Relaxed structures from a DFT study of NH3 adsorbed on bare Ru(0001)

They can include metastable forms and reference structures, such as a clean host or a free molecule. Learned potentials proposed many of the starting structures, and made any amorphous part.

A slab (H3NRu64), relaxed in r2SCAN+rVV10 with the first 32 atoms held:
68
Lattice="10.788 0 0 -5.394 9.3427 0 0 0 23" pbc="T T F"
Ru 0 1.557 5
Ru 2.697 1.557 5
Ru 5.394 1.557 5
Ru 8.091 1.557 5
Ru -1.349 3.893 5
Ru 1.349 3.893 5
Ru 4.045 3.893 5
Ru 6.743 3.893 5
Ru -2.697 6.229 5
Ru 0 6.229 5
Ru 2.697 6.229 5
Ru 5.394 6.229 5
Ru -4.045 8.564 5
Ru -1.349 8.564 5
Ru 1.349 8.564 5
Ru 4.045 8.564 5
Ru 1.349 0.779 7.126
Ru 4.045 0.779 7.126
Ru 6.743 0.779 7.126
Ru 9.44 0.779 7.126
Ru 0 3.114 7.126
Ru 2.697 3.114 7.126
Ru 5.394 3.114 7.126
Ru 8.091 3.114 7.126
Ru -1.349 5.45 7.126
Ru 1.349 5.45 7.126
Ru 4.045 5.45 7.126
Ru 6.743 5.45 7.126
Ru -2.697 7.786 7.126
Ru 0 7.786 7.126
Ru 2.697 7.786 7.126
Ru 5.394 7.786 7.126
Ru 0.01 1.552 9.248
Ru 2.706 1.553 9.248
Ru 5.402 1.552 9.248
Ru 8.101 1.551 9.249
Ru -1.338 3.888 9.249
Ru 1.358 3.887 9.24
Ru 4.055 3.887 9.248
Ru 6.752 3.887 9.242
Ru -2.688 6.225 9.248
Ru 0.011 6.224 9.247
Ru 2.704 6.225 9.246
Ru 5.404 6.224 9.248
Ru -4.037 8.559 9.248
Ru -1.34 8.559 9.24
Ru 1.358 8.558 9.247
Ru 4.056 8.559 9.24
Ru 4.077 0.778 11.289
Ru 6.746 0.772 11.299
Ru 9.419 0.777 11.289
Ru -0.009 3.133 11.289
Ru 2.719 3.135 11.29
Ru 5.395 3.108 11.296
Ru 8.102 3.108 11.296
Ru 1.353 5.436 11.299
Ru 4.047 5.45 11.297
Ru -1.34 5.45 11.299
Ru 6.748 5.453 11.296
Ru -2.681 7.759 11.289
Ru -0.003 7.787 11.299
Ru 2.711 7.789 11.3
Ru 5.388 7.757 11.29
Ru 1.354 0.776 11.355
N 1.355 0.774 13.551
H 0.525 0.307 13.905
H 2.174 0.289 13.905
H 1.365 1.726 13.906

A slab (H3NRu64), relaxed in r2SCAN+rVV10 with the first 32 atoms held:
68
Lattice="10.788 0 0 -5.394 9.3427 0 0 0 23" pbc="T T F"
Ru 0 1.557 5
Ru 2.697 1.557 5
Ru 5.394 1.557 5
Ru 8.091 1.557 5
Ru -1.349 3.893 5
Ru 1.349 3.893 5
Ru 4.045 3.893 5
Ru 6.743 3.893 5
Ru -2.697 6.229 5
Ru 0 6.229 5
Ru 2.697 6.229 5
Ru 5.394 6.229 5
Ru -4.045 8.564 5
Ru -1.349 8.564 5
Ru 1.349 8.564 5
Ru 4.045 8.564 5
Ru 1.349 0.779 7.126
Ru 4.045 0.779 7.126
Ru 6.743 0.779 7.126
Ru 9.44 0.779 7.126
Ru 0 3.114 7.126
Ru 2.697 3.114 7.126
Ru 5.394 3.114 7.126
Ru 8.091 3.114 7.126
Ru -1.349 5.45 7.126
Ru 1.349 5.45 7.126
Ru 4.045 5.45 7.126
Ru 6.743 5.45 7.126
Ru -2.697 7.786 7.126
Ru 0 7.786 7.126
Ru 2.697 7.786 7.126
Ru 5.394 7.786 7.126
Ru 0.009 1.552 9.249
Ru 2.706 1.553 9.249
Ru 5.402 1.552 9.248
Ru 8.101 1.551 9.249
Ru -1.338 3.888 9.249
Ru 1.359 3.887 9.239
Ru 4.054 3.886 9.249
Ru 6.752 3.887 9.242
Ru -2.688 6.225 9.249
Ru 0.011 6.224 9.247
Ru 2.704 6.225 9.246
Ru 5.404 6.224 9.248
Ru -4.037 8.559 9.249
Ru -1.34 8.559 9.24
Ru 1.358 8.557 9.248
Ru 4.056 8.559 9.239
Ru 4.078 0.778 11.288
Ru 6.747 0.772 11.299
Ru 9.419 0.777 11.29
Ru -0.009 3.135 11.288
Ru 2.718 3.135 11.291
Ru 5.394 3.108 11.297
Ru 8.102 3.108 11.296
Ru 1.353 5.437 11.299
Ru 4.047 5.449 11.298
Ru -1.34 5.45 11.299
Ru 6.748 5.453 11.297
Ru -2.681 7.76 11.29
Ru -0.003 7.788 11.299
Ru 2.711 7.788 11.3
Ru 5.387 7.757 11.29
Ru 1.354 0.776 11.356
N 1.358 0.783 13.555
H 2.277 1.033 13.909
H 0.685 1.456 13.91
H -4.279 9.207 13.914

A slab (H3NRu64), relaxed in rev-vdW-DF2 with the first 32 atoms held:
68
Lattice="10.8452 0 0 -5.4226 9.3922 0 0 0 23.1219" pbc="T T F"
Ru 0 1.565 5.027
Ru 2.711 1.565 5.027
Ru 5.423 1.565 5.027
Ru 8.134 1.565 5.027
Ru -1.356 3.914 5.027
Ru 1.356 3.914 5.027
Ru 4.066 3.914 5.027
Ru 6.779 3.914 5.027
Ru -2.711 6.262 5.027
Ru 0 6.262 5.027
Ru 2.711 6.262 5.027
Ru 5.423 6.262 5.027
Ru -4.066 8.609 5.027
Ru -1.356 8.609 5.027
Ru 1.356 8.609 5.027
Ru 4.066 8.609 5.027
Ru 1.356 0.783 7.164
Ru 4.066 0.783 7.164
Ru 6.779 0.783 7.164
Ru 9.49 0.783 7.164
Ru 0 3.131 7.164
Ru 2.711 3.131 7.164
Ru 5.423 3.131 7.164
Ru 8.134 3.131 7.164
Ru -1.356 5.479 7.164
Ru 1.356 5.479 7.164
Ru 4.066 5.479 7.164
Ru 6.779 5.479 7.164
Ru -2.711 7.827 7.164
Ru 0 7.827 7.164
Ru 2.711 7.827 7.164
Ru 5.423 7.827 7.164
Ru 0.007 1.562 9.297
Ru 2.719 1.562 9.297
Ru 5.428 1.561 9.295
Ru 8.142 1.561 9.296
Ru -1.347 3.909 9.296
Ru 1.364 3.908 9.288
Ru 4.074 3.908 9.296
Ru 6.786 3.909 9.29
Ru -2.704 6.26 9.295
Ru 0.009 6.258 9.295
Ru 2.716 6.259 9.293
Ru 5.431 6.258 9.296
Ru -4.06 8.605 9.296
Ru -1.349 8.606 9.289
Ru 1.363 8.604 9.295
Ru 4.076 8.606 9.288
Ru 1.359 0.781 11.415
Ru 4.096 0.782 11.351
Ru 6.781 0.777 11.359
Ru 9.468 0.781 11.351
Ru 5.423 3.127 11.357
Ru 8.142 3.126 11.357
Ru -0.009 3.151 11.35
Ru 2.73 3.151 11.352
Ru -1.349 5.48 11.359
Ru 1.359 5.467 11.36
Ru 4.067 5.479 11.358
Ru 6.782 5.481 11.357
Ru -2.696 7.803 11.351
Ru -0.004 7.829 11.36
Ru 2.723 7.83 11.36
Ru 5.414 7.801 11.352
N 1.363 0.779 13.616
H 0.555 0.258 13.973
H 2.219 0.34 13.969
H 1.316 1.739 13.972

A slab (H3NRu64), relaxed in vdW-DF2 with the first 32 atoms held:
68
Lattice="11.1785 0 0 -5.5893 9.6809 0 0 0 23.8326" pbc="T T F"
Ru 0 1.613 5.181
Ru 2.795 1.613 5.181
Ru 5.589 1.613 5.181
Ru 8.384 1.613 5.181
Ru -1.398 4.034 5.181
Ru 1.398 4.034 5.181
Ru 4.191 4.034 5.181
Ru 6.987 4.034 5.181
Ru -2.795 6.455 5.181
Ru 0 6.455 5.181
Ru 2.795 6.455 5.181
Ru 5.589 6.455 5.181
Ru -4.191 8.874 5.181
Ru -1.398 8.874 5.181
Ru 1.398 8.874 5.181
Ru 4.191 8.874 5.181
Ru 1.398 0.807 7.384
Ru 4.191 0.807 7.384
Ru 6.987 0.807 7.384
Ru 9.782 0.807 7.384
Ru 0 3.227 7.384
Ru 2.795 3.227 7.384
Ru 5.589 3.227 7.384
Ru 8.384 3.227 7.384
Ru -1.398 5.647 7.384
Ru 1.398 5.647 7.384
Ru 4.191 5.647 7.384
Ru 6.987 5.647 7.384
Ru -2.795 8.068 7.384
Ru 0 8.068 7.384
Ru 2.795 8.068 7.384
Ru 5.589 8.068 7.384
Ru 0.008 1.609 9.585
Ru 2.799 1.609 9.585
Ru 5.594 1.609 9.58
Ru 8.391 1.609 9.581
Ru -1.39 4.03 9.581
Ru 1.404 4.028 9.573
Ru 4.198 4.029 9.581
Ru 6.993 4.03 9.575
Ru -2.789 6.452 9.58
Ru 0.008 6.451 9.58
Ru 2.799 6.452 9.578
Ru 5.597 6.451 9.581
Ru -4.186 8.873 9.585
Ru -1.392 8.872 9.573
Ru 1.404 8.869 9.58
Ru 4.2 8.871 9.573
Ru 4.224 0.806 11.697
Ru 6.989 0.8 11.705
Ru 9.755 0.806 11.697
Ru 5.588 3.223 11.704
Ru 8.392 3.222 11.703
Ru -0.012 3.25 11.697
Ru 2.816 3.252 11.698
Ru -1.39 5.649 11.705
Ru 1.4 5.635 11.707
Ru 4.191 5.648 11.704
Ru 6.99 5.65 11.704
Ru -2.778 8.04 11.697
Ru 5.579 8.038 11.698
Ru -0.005 8.071 11.707
Ru 2.807 8.072 11.707
Ru 1.401 0.805 11.775
N 1.401 0.805 14.069
H 2.19 0.268 14.428
H 0.543 0.39 14.431
H 1.472 1.756 14.43

A slab (H3NRu64), relaxed in RPBE with the first 32 atoms held:
68
Lattice="10.939 0 0 -5.4695 9.4735 0 0 0 23.322" pbc="T T F"
Ru 0 1.579 5.07
Ru 2.735 1.579 5.07
Ru 5.47 1.579 5.07
Ru 8.204 1.579 5.07
Ru -1.368 3.947 5.07
Ru 1.368 3.947 5.07
Ru 4.102 3.947 5.07
Ru 6.837 3.947 5.07
Ru -2.735 6.316 5.07
Ru 0 6.316 5.07
Ru 2.735 6.316 5.07
Ru 5.469 6.316 5.07
Ru -4.102 8.684 5.07
Ru -1.368 8.684 5.07
Ru 1.368 8.684 5.07
Ru 4.102 8.684 5.07
Ru 1.368 0.79 7.226
Ru 4.102 0.79 7.226
Ru 6.837 0.79 7.226
Ru 9.572 0.79 7.226
Ru 0 3.158 7.226
Ru 2.735 3.158 7.226
Ru 5.469 3.158 7.226
Ru 8.204 3.158 7.226
Ru -1.368 5.526 7.226
Ru 1.368 5.526 7.226
Ru 4.102 5.526 7.226
Ru 6.837 5.526 7.226
Ru -2.735 7.895 7.226
Ru 0 7.895 7.226
Ru 2.735 7.895 7.226
Ru 5.47 7.895 7.226
Ru 0.01 1.573 9.38
Ru 2.741 1.574 9.38
Ru 5.476 1.574 9.376
Ru 8.213 1.574 9.377
Ru -1.359 3.943 9.377
Ru 1.376 3.942 9.369
Ru 4.11 3.942 9.377
Ru 6.845 3.943 9.371
Ru -2.727 6.313 9.376
Ru 0.009 6.312 9.375
Ru 2.74 6.313 9.374
Ru 5.478 6.312 9.376
Ru -4.095 8.681 9.38
Ru -1.361 8.68 9.37
Ru 1.376 8.678 9.376
Ru 4.112 8.68 9.369
Ru 4.133 0.788 11.444
Ru 9.549 0.787 11.444
Ru -0.01 3.179 11.443
Ru 2.754 3.18 11.446
Ru -2.718 7.869 11.444
Ru 5.46 7.866 11.445
Ru 1.371 0.787 11.527
Ru 6.84 0.783 11.453
Ru 5.47 3.153 11.451
Ru 8.213 3.153 11.45
Ru -1.36 5.527 11.453
Ru 1.371 5.514 11.454
Ru 4.102 5.527 11.451
Ru 6.841 5.529 11.451
Ru -0.004 7.897 11.454
Ru 2.747 7.898 11.454
N 1.371 0.788 13.783
H 0.583 0.246 14.143
H 2.235 0.377 14.144
H 1.295 1.742 14.142
